Relaxed point defects in InAlP2 (P-4m2)

Each is one defect in a periodic cell, named by the atoms that it adds and removes. Nearby atoms may have rearranged, and its site needn't be the most stable one. Unless it was free, the lattice is the bulk crystal's, which may come from another functional.

Pd in place of one In atom (Al12In11P24Pd, charge +2, atomic moments summing to 0.6 μB), relaxed in r2SCAN:
48
Lattice="-4.0164 -8.0328 -5.6932 4.0164 -8.0328 5.6932 -8.0328 4.0164 5.6932" pbc="T T T"
Al -6.07 -6.066 -2.827
P -2.004 -12.03 -1.559
P -6.073 -4.039 -1.563
P -2.061 -4.038 -1.552
P -6.035 -8.033 -1.523
P -2.017 -8.04 -1.5
In -4.003 -12.039 0.005
In -4.037 -8.044 0.046
In -8.108 -4.029 0.011
In -4.064 -4.03 0.022
P -0.014 -14.223 1.499
P -8.039 -6.031 1.544
P -8.056 -2.01 1.529
P -4.025 -2.008 1.544
P -0.002 -1.826 1.486
P -4.022 -10.069 1.595
P 0.019 -10.068 1.576
P -4.003 -6.028 1.57
P 0.039 -6 1.568
Al -6.071 -10.017 2.829
Al -6.018 -6.016 2.835
Al -1.98 -6.005 2.842
Al -6.045 -2.017 2.828
Al -1.999 -10.054 2.859
Al -10.007 -5.976 2.857
Al -10.025 -2.056 2.863
Al -2.037 -1.959 2.851
P -5.998 -8.033 4.125
P -1.925 -8.026 4.118
P -6.026 -4.017 4.12
P -1.963 -3.99 4.108
P -6.047 -0.005 4.115
P -6.242 -12.063 4.179
P 2.202 -8.036 4.181
In -3.998 -4.003 5.634
In -7.999 -8.075 5.664
In -3.966 -8.051 5.654
In 0.072 -8.029 5.719
Pd 4.006 -8.026 5.694
In -8.003 -4.018 5.693
In -8.045 0.042 5.657
In -4.052 0.017 5.674
P -4.02 -6.027 7.18
P -4.008 -2.002 7.196
P -0.019 -6.007 7.251
Al -5.973 -6.074 8.517
Al -2.07 -6.058 8.505
Al -5.96 -1.966 8.518

Ni in place of one Al atom (Al11In12NiP24, charge -1, atomic moments summing to 1.6 μB), relaxed in r2SCAN:
48
Lattice="-4.0164 -8.0328 -5.6932 4.0164 -8.0328 5.6932 -8.0328 4.0164 5.6932" pbc="T T T"
In -4.034 -7.993 -5.65
Al -6.068 -6.026 -2.866
Al -2.003 -10.005 -2.83
P -2.005 -12.043 -1.555
P -6.029 -8.029 -1.551
P -2.007 -7.937 -1.643
P -2.012 -4.114 -1.643
P -6.037 -4.027 -1.551
In -3.967 -8.027 -0.05
In -3.972 -4.022 -0.052
In -0.051 -4.015 -0.051
In -0.015 -12.08 0.044
In -4.011 -12.038 0.004
In -8.026 -8.027 0.018
In -0.048 -8.034 -0.048
In -8.015 -3.968 0.052
P -0.01 -10.03 1.547
P -4.022 -6.026 1.531
P -0.004 -6.024 1.526
P -3.974 -2.023 1.54
P 0.016 -2.016 1.537
P -0.031 -14.052 1.625
P -4.021 -10.022 1.552
P -8.02 -6.015 1.567
P -8.012 -2.003 1.643
Ni -10.049 -2.009 2.701
Al -2.011 -6.026 2.828
Al 1.993 -6.024 2.839
Al -5.98 -2.01 2.832
Al -1.98 -2.004 2.843
Al 1.99 -10.076 2.872
Al -6.017 -10.037 2.878
Al -2.011 -10.048 2.853
Al -6.009 -6.03 2.864
P -2.017 -8.029 4.136
P 2.006 -8.033 4.139
P -6.014 -4.014 4.147
P -2.007 -4.019 4.137
P -6.026 -12.041 4.181
P -6.021 -8.034 4.179
P -6.016 -0.007 4.152
In -4.001 -8.071 5.744
In -0.002 -8.038 5.693
In -4.011 -4.024 5.708
P -0.053 -6.02 7.241
P -4.032 -6.028 7.265
P -4.011 -2.01 7.263
Al -2.031 -6.019 8.573

Ni in place of one Al atom (Al11In12NiP24, charge +1, atomic moments summing to 1.4 μB), loosely relaxed in r2SCAN:
48
Lattice="-4.0164 -8.0328 -5.6932 4.0164 -8.0328 5.6932 -8.0328 4.0164 5.6932" pbc="T T T"
In -3.99 -8.01 -5.654
P -3.945 -6.018 -3.98
Ni -2.013 -6.02 -2.851
Al -6.048 -6.015 -2.801
P -2.035 -7.961 -1.731
P -2.031 -4.077 -1.714
P -6.045 -8.053 -1.572
P -1.999 -12.055 -1.528
P -6.055 -3.994 -1.533
In -4.011 -8.02 -0.059
In 0.021 -12.056 0.045
In -8.026 -8.046 0.016
In -4.005 -4.034 -0.044
In -8.04 -3.998 0.076
P -4.006 -10.022 1.526
P -0.023 -10.003 1.539
P -4.007 -6.033 1.516
P -0.019 -6.03 1.529
P -4.015 -2.023 1.515
P -0.021 -2.039 1.523
P -8.015 -6.043 1.566
P -8.118 -2.01 1.717
Al -10.046 -6.063 2.8
Al -6.002 -6.047 2.847
Al -2.024 -6.04 2.845
Al -2.02 -2.027 2.832
Al -6.007 -10.026 2.853
Al -2.023 -10.028 2.853
Al -5.994 -2.019 2.859
P -6.006 -4.034 4.129
P -2.016 -4.027 4.127
P -6.004 -0.003 4.131
P -6.001 -12.025 4.173
P -6.014 -8.041 4.177
P -2.032 -8.042 4.169
P 2.019 -8.015 4.166
In -8.054 -3.992 5.615
In -8.059 -0.025 5.62
In -0.005 -8.021 5.695
In -4.003 -4.011 5.703
In -0.013 -4.013 5.692
In -4.031 -8.035 5.762
P 0.011 -6.012 7.246
P -3.994 -6.005 7.272
P -4.011 -2.008 7.265
Al -6.025 -5.982 8.511
Al -6.033 -2.007 8.524
Al -1.984 -6.006 8.57

Ni in place of one Al atom (Al11In12NiP24, charge +3), relaxed in r2SCAN:
48
Lattice="-4.0164 -8.0328 -5.6932 4.0164 -8.0328 5.6932 -8.0328 4.0164 5.6932" pbc="T T T"
P -3.902 -5.999 -3.993
Al -6.038 -5.997 -2.8
P -2.054 -7.905 -1.753
P -2.024 -4.113 -1.754
P -6.041 -8.038 -1.597
P -6.029 -3.976 -1.55
P -2.017 -12.04 -1.543
In -8.021 -8.034 0.018
In -4.042 -8.007 -0.029
In -8.039 -4.004 0.046
In -4.02 -4.037 -0.016
P -4.001 -10.017 1.514
P -0.026 -10.007 1.534
P -4.008 -6.025 1.523
P -0.026 -6.021 1.538
P -4.03 -2.01 1.504
P -0.041 -2.017 1.518
P -8.018 -6.018 1.569
P -8.158 -1.986 1.733
Al -5.998 -10.011 2.834
Al -2.027 -10.008 2.844
Al -10.061 -6.053 2.773
Al -6.004 -6.032 2.847
Ni -10.048 -1.995 2.824
Al -2.041 -2.024 2.833
Al -2.033 -6.031 2.856
Al -5.987 -2.014 2.881
P -6.027 -4.027 4.131
P -2.023 -4.017 4.119
P -6.005 0.012 4.119
P -5.986 -12.011 4.152
P -6.012 -8.03 4.162
P -2.021 -8.036 4.163
P 2.018 -8.018 4.152
In -8.055 -3.976 5.628
In -8.04 -0.026 5.63
In -7.993 -12.04 5.68
In -8.017 -8.007 5.685
In -4.03 -8.001 5.72
In -0.001 -8.011 5.689
In -4.004 -3.994 5.692
In -0.022 -4.001 5.683
P 0.038 -6.002 7.225
P -3.973 -6 7.268
P -4.009 -1.999 7.262
Al -6.015 -5.97 8.467
Al -6.03 -1.998 8.506
Al -1.951 -5.996 8.553

Ni in place of one Al atom (Al11In12NiP24, charge -3), relaxed in r2SCAN:
48
Lattice="-4.0164 -8.0328 -5.6932 4.0164 -8.0328 5.6932 -8.0328 4.0164 5.6932" pbc="T T T"
Al -5.951 -6.007 -2.909
Al -2.014 -9.962 -2.801
P -1.998 -7.884 -1.694
P -2.001 -4.135 -1.695
P -2.011 -12.032 -1.577
P -6.01 -8.012 -1.557
P -6.015 -4.016 -1.567
In -3.908 -8.026 -0.076
In -0.095 -8.048 -0.066
In -3.916 -3.984 -0.084
In -0.097 -3.964 -0.072
In -4.011 -12.039 -0.007
In -8.029 -8.001 -0.016
In -0.024 -15.952 0.067
In -0.022 -12.133 0.06
In -7.996 -3.916 0.051
P -4.027 -10.025 1.55
P 0.005 -10.038 1.534
P -4.01 -6.008 1.516
P -0.008 -6.003 1.503
P -4.023 -1.994 1.548
P 0.009 -1.98 1.543
P -8.034 -6.006 1.552
P 0.139 -14.041 1.672
P -8.169 -2.007 1.67
Al -1.993 -10.05 2.831
Al -6.013 -6.024 2.835
Al -2.003 -6.02 2.808
Al 1.976 -6.014 2.83
Ni -10.037 -1.992 2.838
Al -6.088 -1.998 2.78
Al -1.999 -1.976 2.826
Al 1.995 -10.095 2.888
Al -6.027 -10.039 2.868
P -2.018 -8.023 4.118
P 2.008 -8.027 4.116
P -6.034 -4.007 4.125
P -2.014 -4.005 4.124
P -6.034 0.004 4.132
P -6.03 -12.037 4.17
P -6.028 -8.028 4.155
In 0 -8.022 5.677
In -4.035 -4.023 5.686
In -4.008 -8.126 5.754
P -4.024 -6.024 7.243
P -0.005 -6.012 7.248
P -4.022 -1.994 7.238
Al -2.019 -6.005 8.552

Ni in place of one Al atom (Al11In12NiP24, charge -2, atomic moments summing to 0.8 μB), loosely relaxed in r2SCAN:
48
Lattice="-4.0164 -8.0328 -5.6932 4.0164 -8.0328 5.6932 -8.0328 4.0164 5.6932" pbc="T T T"
In -4.027 -7.956 -5.605
Al -6.009 -6.015 -2.877
Al -2.007 -10.034 -2.813
P -2.01 -7.969 -1.692
P -2.018 -4.079 -1.693
P -6.03 -8.036 -1.568
P -2.001 -12.064 -1.547
P -6.053 -4.014 -1.549
In -3.947 -8.038 -0.083
In -0.066 -8.046 -0.086
In -3.956 -4.009 -0.086
In -0.074 -4.003 -0.088
In -4.015 -12.05 0.002
In -8.021 -8.026 0.002
In -0.009 -12.107 0.081
In -8.015 -3.953 0.087
P -4.032 -10.026 1.545
P -0.009 -10.013 1.544
P -4.006 -6.027 1.511
P -0.008 -6.023 1.502
P -4.003 -2.016 1.531
P 0.014 -2.029 1.536
P -8.02 -6.037 1.57
P 0.07 -14.045 1.686
P -8.105 -2.013 1.687
Al -2.014 -10.045 2.842
Al -5.999 -6.044 2.849
Al -2.006 -6.034 2.817
Al 1.983 -6.025 2.835
Ni -10.04 -2.008 2.841
Al -6.033 -2.014 2.8
Al -1.993 -2.004 2.822
Al -6.024 -10.039 2.88
Al 1.99 -10.044 2.885
P -2.031 -8.031 4.143
P -6.005 -4.022 4.129
P -2.006 -4.019 4.124
P -6.011 -0.01 4.139
P -6.026 -12.036 4.193
P -6.019 -8.037 4.185
P 2.015 -8.013 4.152
In -0.006 -8.024 5.69
In -4.012 -4.026 5.697
In -4.008 -8.097 5.786
P -4.023 -6.011 7.268
P -0.026 -6.018 7.259
P -4.016 -2.009 7.253
Al -2.022 -6.009 8.578

Ni in place of one Al atom (Al11In12NiP24, atomic moments summing to 2.1 μB), loosely relaxed in r2SCAN:
48
Lattice="-4.0164 -8.0328 -5.6932 4.0164 -8.0328 5.6932 -8.0328 4.0164 5.6932" pbc="T T T"
In -3.999 -8.005 -5.67
Al -5.998 -6.016 -2.831
Ni -2.014 -6.025 -2.841
P -6.031 -8.04 -1.561
P -2.022 -7.954 -1.644
P -2.016 -4.091 -1.645
P -2.003 -12.043 -1.547
P -6.034 -4.003 -1.541
In 0.011 -12.067 0.022
In -8.03 -8.033 0.006
In -4 -8.024 -0.029
In -0.029 -8.021 -0.039
In -8.037 -3.991 0.039
In -3.994 -4.025 -0.025
P -4.008 -10.03 1.539
P -0.01 -10.026 1.541
P -4.014 -6.026 1.539
P -0.011 -6.024 1.543
P -4.036 -2.016 1.54
P -0.021 -2.017 1.539
P 0.086 -14.049 1.635
P -8.029 -6.027 1.558
P -8.129 -2.008 1.642
Al -6.015 -10.034 2.848
Al -2.01 -10.036 2.85
Al -10.049 -6.013 2.831
Al -6.018 -6.033 2.847
Al -2.016 -6.034 2.848
Al 2 -6.025 2.838
Al -6.05 -2.016 2.848
Al -2.025 -2.014 2.842
P -6.012 -12.039 4.149
P 2.018 -8.036 4.149
P -6.023 -4.025 4.138
P -2.014 -4.021 4.136
P -6.017 -0.002 4.135
P -6.018 -8.036 4.152
P -2.022 -8.039 4.158
In -4.027 -8.053 5.733
In 0.001 -8.03 5.696
In -4.016 -4.014 5.697
In -0.003 -4.016 5.692
In -8.058 -0.008 5.655
P 0.025 -6.019 7.248
P -3.999 -6.017 7.254
P -4.016 -2.006 7.253
Al -6.021 -6.033 8.526
Al -1.987 -6.018 8.551

Ni in place of one Al atom (Al11In12NiP24, charge +2, atomic moments summing to 0.7 μB), loosely relaxed in r2SCAN:
48
Lattice="-4.0164 -8.0328 -5.6932 4.0164 -8.0328 5.6932 -8.0328 4.0164 5.6932" pbc="T T T"
P -3.947 -6.018 -3.958
Al -6.066 -6.02 -2.791
P -2.043 -7.92 -1.718
P -2.028 -4.14 -1.72
P -6.047 -8.059 -1.571
P -2.011 -12.055 -1.528
P -6.049 -3.996 -1.533
In 0.013 -12.054 0.022
In -8.024 -8.049 0.028
In -4.026 -8.021 -0.044
In -4.014 -4.059 -0.032
In -12.023 -4.014 0.02
In -8.042 -4.012 0.068
P -4.006 -10.028 1.524
P -0.029 -10.017 1.54
P -4.01 -6.044 1.532
P -0.019 -6.039 1.547
P -4.009 -2.036 1.51
P -0.029 -2.045 1.527
P -8.012 -6.037 1.585
P -8.109 -2.003 1.752
Al -10.051 -6.055 2.791
Ni -10.044 -2.016 2.786
Al -2.028 -2.036 2.841
Al -6.001 -10.03 2.853
Al -2.03 -10.031 2.855
Al -5.997 -6.049 2.864
Al -2.03 -6.046 2.86
Al -5.968 -2.027 2.877
P -6.008 -4.04 4.144
P -2.016 -4.032 4.131
P -5.997 -0.007 4.139
P -5.999 -12.025 4.177
P -6.013 -8.05 4.183
P -2.025 -8.052 4.168
P 2.015 -8.039 4.163
In -8.052 -3.989 5.621
In -8.046 -0.048 5.624
In -4.024 -8.028 5.744
In -0.006 -8.031 5.699
In -3.998 -4.012 5.706
In -0.02 -4.019 5.696
P 0.012 -6.021 7.242
P -3.986 -6.015 7.282
P -4.008 -2.014 7.277
Al -6.024 -6.008 8.485
Al -6.03 -2.016 8.522
Al -1.972 -6.013 8.575

Cr in place of one In atom (Al12CrIn11P24, charge +3, atomic moments summing to 3 μB), loosely relaxed in r2SCAN:
48
Lattice="-4.0164 -8.0328 -5.6932 4.0164 -8.0328 5.6932 -8.0328 4.0164 5.6932" pbc="T T T"
Al -6.024 -6.059 -2.875
P -2.005 -12.009 -1.559
P -6.033 -8.05 -1.56
P -2.037 -4.062 -1.576
P -6.06 -4.049 -1.579
P -2.006 -8.045 -1.538
In -4.027 -8.053 -0.017
In 0.01 -8.029 0.017
In -8.072 -4.033 -0.024
In -4.044 -4.039 -0.04
Cr -0.014 -0.001 0.015
P -0.012 -14.202 1.423
P -0.009 -1.868 1.415
P -8.028 -2.011 1.542
P -4.021 -2.029 1.543
P -4.032 -10.063 1.617
P 0.026 -10.049 1.589
P -8.034 -6.027 1.555
P -4.005 -6.039 1.571
P 0.037 -6.011 1.576
Al -10.057 -5.997 2.809
Al -6.025 -6.027 2.846
Al -1.977 -6.021 2.839
Al -10.046 -2.052 2.807
Al -6.022 -2.013 2.837
Al -2.007 -1.987 2.799
Al -6.064 -10.03 2.894
Al -1.983 -10.042 2.861
P -1.955 -8.025 4.136
P -6.039 -4.018 4.136
P -1.984 -3.994 4.106
P -6.039 -0.005 4.125
P -6.009 -8.02 4.152
P -6.215 -12.041 4.261
P 2.178 -8.027 4.258
In -4.007 -3.989 5.632
In -8.019 -8.024 5.679
In -3.979 -8.02 5.654
In 0.036 -8.026 5.703
In 0.002 -4.006 5.662
In -8.04 -0.005 5.664
In -4.028 -0.002 5.661
P -4.011 -6.012 7.246
P -0.028 -5.994 7.279
P -4.014 -1.999 7.255
Al -5.989 -6.031 8.573
Al -2.043 -6.011 8.575
Al -5.994 -1.992 8.576

Cr in place of one In atom (Al12CrIn11P24, charge +1, atomic moments summing to 1.9 μB), relaxed in r2SCAN:
48
Lattice="-4.0164 -8.0328 -5.6932 4.0164 -8.0328 5.6932 -8.0328 4.0164 5.6932" pbc="T T T"
Al -6.052 -6.062 -2.869
P -2.018 -12.018 -1.564
P -6.027 -8.04 -1.555
P -2.049 -4.054 -1.575
P -6.052 -4.044 -1.582
P -2.019 -8.04 -1.54
In -4.016 -12.033 0.005
In -4.032 -8.048 0.023
In -8.057 -4.031 0.007
In -4.049 -4.03 -0.003
Cr -0.01 -0.002 0.002
P -0.019 -14.2 1.421
P -0.007 -1.867 1.417
P -8.023 -6.033 1.547
P -8.031 -2.014 1.533
P -4.027 -2.017 1.539
P -4.032 -10.057 1.593
P 0.018 -10.05 1.579
P -4.003 -6.028 1.553
P 0.035 -6.012 1.57
Al -10.032 -5.99 2.816
Al -6.009 -6.018 2.842
Al -1.988 -6.013 2.841
Al -10.041 -2.054 2.812
Al -6.03 -2.022 2.84
Al -2.02 -1.979 2.816
Al -6.056 -10.028 2.874
Al -2.005 -10.045 2.857
P -5.997 -8.02 4.142
P -1.958 -8.023 4.131
P -6.022 -4.019 4.139
P -1.978 -3.991 4.109
P -6.026 -0.012 4.128
P -6.201 -12.047 4.258
P 2.166 -8.031 4.253
In -8.014 -8.029 5.663
In -3.978 -8.033 5.686
In 0.024 -8.022 5.729
In -8.023 -4.017 5.694
In -3.997 -4 5.666
In -8.044 -0.003 5.651
In -4.022 0.002 5.684
P -4.015 -6.015 7.222
P -4.005 -2.002 7.234
P -0.039 -5.998 7.263
Al -5.986 -6.045 8.553
Al -2.059 -6.031 8.562
Al -5.976 -1.988 8.556

Cr in place of one In atom (Al12CrIn11P24, charge -1, atomic moments summing to 3.1 μB), loosely relaxed in r2SCAN:
48
Lattice="-4.0164 -8.0328 -5.6932 4.0164 -8.0328 5.6932 -8.0328 4.0164 5.6932" pbc="T T T"
Al -2.042 -10.026 -2.851
Al -5.992 -6.046 -2.864
Al -2.016 -6.027 -2.85
P -1.997 -12.064 -1.571
P -6.028 -4.03 -1.564
P -2.012 -4.01 -1.553
P -6.039 -8.035 -1.534
P -1.997 -8.028 -1.535
In -3.994 -12.065 -0.004
In -4.016 -8.032 0.003
In 0.008 -8.034 0.015
In -8.092 -4.012 -0.047
In -4.025 -4.006 0.001
In -0.01 -3.921 0.025
Cr -0.005 -0.005 0.006
P 0.026 -14.204 1.524
P 0.008 -10.078 1.532
P -4.006 -10.049 1.543
P 0.01 -5.997 1.545
P -8.039 -2.013 1.539
P -0.028 -1.858 1.537
P -8.055 -6.004 1.55
P -4.021 -6.02 1.557
P -4.021 -1.999 1.56
Al -6.021 -10.071 2.839
Al -1.996 -10.056 2.835
Al -6.043 -6.023 2.841
Al -1.999 -6.03 2.843
Al -6.038 -1.992 2.841
Al -2 -2.002 2.849
P -6.024 -8.044 4.12
P -1.987 -8.044 4.127
P -6.027 -4.009 4.133
P -1.999 -4.022 4.138
P -6.044 0.025 4.132
P -6.122 -12.027 4.165
P 2.098 -8.059 4.169
In -8.021 -8.127 5.703
In -4.006 -8.039 5.674
In 0.064 -8.037 5.665
In -4.012 -4.014 5.685
In -4.039 0.018 5.696
P -4.016 -6.03 7.223
P 0.01 -6.033 7.245
P -4.016 -2 7.228
Al -6.021 -6.009 8.542
Al -2.012 -5.977 8.541
Al -6.012 -2.054 8.552

Cr in place of one In atom (Al12CrIn11P24, charge -3, atomic moments summing to 3.4 μB), loosely relaxed in r2SCAN:
48
Lattice="-4.0164 -8.0328 -5.6932 4.0164 -8.0328 5.6932 -8.0328 4.0164 5.6932" pbc="T T T"
Al -2.055 -10.05 -2.856
Al -5.975 -6.016 -2.867
Al -2.052 -6.012 -2.86
P -1.987 -12.069 -1.557
P -2.001 -8.03 -1.551
P -6.031 -8.028 -1.549
P -6.037 -4.011 -1.546
P -2 -3.999 -1.549
In -8.129 -4.013 -0.058
In -3.994 -12.067 -0.003
In 0.005 -12.138 0.045
In -4.015 -8.036 -0.004
In -0.002 -8.032 0.009
Cr -12.035 -4.017 0.002
In -4.017 -3.996 -0.002
In -0.006 -3.926 0.049
P 0.005 -14.163 1.53
P 0.01 -10.052 1.543
P -4.01 -10.045 1.549
P -8.06 -6.008 1.546
P 0.003 -6.012 1.546
P -8.055 -2.017 1.545
P 0.002 -1.898 1.533
P -4.023 -6.02 1.557
P -4.007 -1.992 1.564
Al -1.995 -10.046 2.841
Al -6.05 -6.034 2.836
Al -2 -6.034 2.843
Al -6.038 -1.995 2.83
Al -1.96 -2.004 2.828
Al -6.032 -10.093 2.853
Al 2.013 -9.998 2.87
Al 2.007 -6.074 2.869
P -6.142 -12.056 4.143
P -6.038 -8.051 4.12
P -1.991 -8.039 4.139
P -6.028 -4.016 4.123
P -2.002 -4.023 4.134
P -6.047 0.014 4.126
P 2.133 -8.036 4.166
In 0.101 -8.032 5.646
In -4.018 -8.043 5.675
In -4.011 -4.022 5.688
In -4.033 0.012 5.684
P -4.019 -6.036 7.229
P 0.022 -6.04 7.244
P -4.025 -2.004 7.227
Al -1.999 -5.986 8.538

Cr in place of one In atom (Al12CrIn11P24, charge -2, atomic moments summing to 3.6 μB), relaxed in r2SCAN:
48
Lattice="-4.0164 -8.0328 -5.6932 4.0164 -8.0328 5.6932 -8.0328 4.0164 5.6932" pbc="T T T"
Al -2.06 -10.051 -2.864
Al -5.975 -6.016 -2.874
Al -2.056 -6.011 -2.867
P -1.989 -12.066 -1.558
P -6.026 -8.029 -1.554
P -2.005 -8.031 -1.559
P -1.999 -4.002 -1.551
P -6.035 -4.012 -1.55
In -8.114 -4.013 -0.051
In 0.004 -12.129 0.041
In -4.012 -8.036 -0.007
In -0.007 -8.033 0.006
Cr -12.038 -4.015 0
In -4.016 -3.998 -0.008
In -0.003 -3.934 0.042
P 0.003 -14.154 1.521
P -4.013 -10.045 1.546
P 0.008 -10.049 1.542
P -8.056 -6.014 1.545
P 0.001 -6.014 1.543
P -8.05 -2.015 1.546
P -0.001 -1.907 1.522
P -4.022 -6.02 1.551
P -4.008 -1.996 1.558
Al -1.997 -10.045 2.84
Al -6.046 -6.033 2.836
Al -2 -6.034 2.844
Al -6.033 -1.999 2.833
Al -1.959 -2.007 2.823
Al -6.03 -10.094 2.86
Al 2.008 -9.996 2.875
Al 2.002 -6.074 2.873
P -6.035 -8.047 4.125
P -1.994 -8.039 4.142
P -6.025 -4.018 4.131
P -2.004 -4.023 4.137
P -6.041 0.01 4.129
P -6.128 -12.054 4.159
P 2.119 -8.035 4.172
In -4.017 -8.039 5.682
In 0.091 -8.031 5.652
In -4.01 -4.021 5.696
In 0.022 -4.034 5.689
In -4.025 0.006 5.683
P -4.019 -6.034 7.237
P 0.016 -6.037 7.243
P -4.025 -2.002 7.234
Al -1.998 -5.982 8.548

Cr in place of one In atom (Al12CrIn11P24, atomic moments summing to 2.6 μB), loosely relaxed in r2SCAN:
48
Lattice="-4.0164 -8.0328 -5.6932 4.0164 -8.0328 5.6932 -8.0328 4.0164 5.6932" pbc="T T T"
Al -2.017 -10.018 -2.833
Al -6.025 -6.043 -2.837
Al -2.015 -6.042 -2.83
P -1.995 -12.053 -1.559
P -2.036 -4.016 -1.55
P -6.036 -8.031 -1.528
P -2.007 -8.034 -1.513
P -6.068 -4.027 -1.548
In -3.996 -12.052 0.003
In -4.027 -8.04 0.029
In -8.134 -4.021 -0.021
In -4.049 -4.015 0.01
In -0.009 -3.941 0
P 0.001 -14.204 1.527
P 0.024 -5.994 1.549
P -8.054 -2.013 1.538
P 0.005 -1.849 1.509
P -4.019 -10.058 1.576
P 0.013 -10.074 1.553
P -8.054 -6.016 1.551
P -4.012 -6.023 1.568
P -4.011 -1.998 1.555
Al -6.056 -10.058 2.839
Al -1.996 -10.054 2.849
Al -6.036 -6.025 2.839
Al -1.985 -6.018 2.842
Al -6.039 -2.007 2.828
Al -1.996 -1.981 2.847
P -6.012 -8.045 4.122
P -1.942 -8.035 4.128
P -6.029 -4.014 4.126
P -1.977 -4.004 4.122
P -6.048 0.007 4.119
P -6.216 -12.059 4.169
P 2.183 -8.042 4.155
In -8.009 -8.107 5.696
In -3.981 -8.052 5.659
In 0.099 -8.031 5.682
Cr 3.999 -8.02 5.703
In -8.016 -4.018 5.709
In -4.005 -4.009 5.657
In -4.046 0.021 5.682
P -4.014 -6.035 7.189
P -4.015 -1.997 7.204
P 0 -6.023 7.251
Al -5.994 -6.034 8.524
Al -2.04 -6.019 8.518
Al -5.99 -2.012 8.529

Cr in place of one In atom (Al12CrIn11P24, charge +2, atomic moments summing to 1.4 μB), loosely relaxed in r2SCAN:
48
Lattice="-4.0164 -8.0328 -5.6932 4.0164 -8.0328 5.6932 -8.0328 4.0164 5.6932" pbc="T T T"
Al -6.026 -6.053 -2.882
P -2.004 -12.012 -1.566
P -6.031 -8.035 -1.556
P -2.021 -4.056 -1.567
P -6.059 -4.045 -1.57
P -2.012 -8.04 -1.545
In -4.008 -12.035 -0.029
In -4.026 -8.043 -0.016
In 0.002 -8.035 0.011
In -8.078 -4.034 -0.017
In -4.035 -4.035 -0.038
P -0.011 -14.188 1.425
P -0.002 -1.867 1.432
P -8.021 -6.036 1.546
P -8.038 -2.017 1.534
P -4.036 -10.057 1.61
P 0.025 -10.049 1.579
P -4 -6.032 1.576
P 0.041 -6.013 1.571
P -4.029 -2.02 1.553
Al -1.987 -10.046 2.848
Al -10.039 -5.991 2.819
Al -1.968 -6.017 2.843
Al -10.053 -2.049 2.819
Al -6.038 -2.025 2.84
Al -2.005 -1.976 2.805
Al -6.07 -10.026 2.874
Al -6.015 -6.028 2.851
P -1.964 -8.029 4.143
P -6.032 -4.021 4.138
P -1.984 -3.987 4.113
P -6.03 -0.016 4.135
P -6.007 -8.026 4.155
P 2.154 -8.026 4.233
P -6.195 -12.048 4.257
In -4.005 -4.004 5.647
In -8.027 -8.04 5.684
In -3.986 -8.026 5.679
In 0.044 -8.022 5.695
Cr 3.994 -8.03 5.696
In -8.039 0.01 5.678
In -4.024 -0.006 5.671
P -4.016 -6.005 7.233
P -4.013 -2.012 7.233
P -0.036 -5.993 7.284
Al -5.993 -6.046 8.565
Al -2.063 -6.032 8.567
Al -5.983 -1.984 8.566
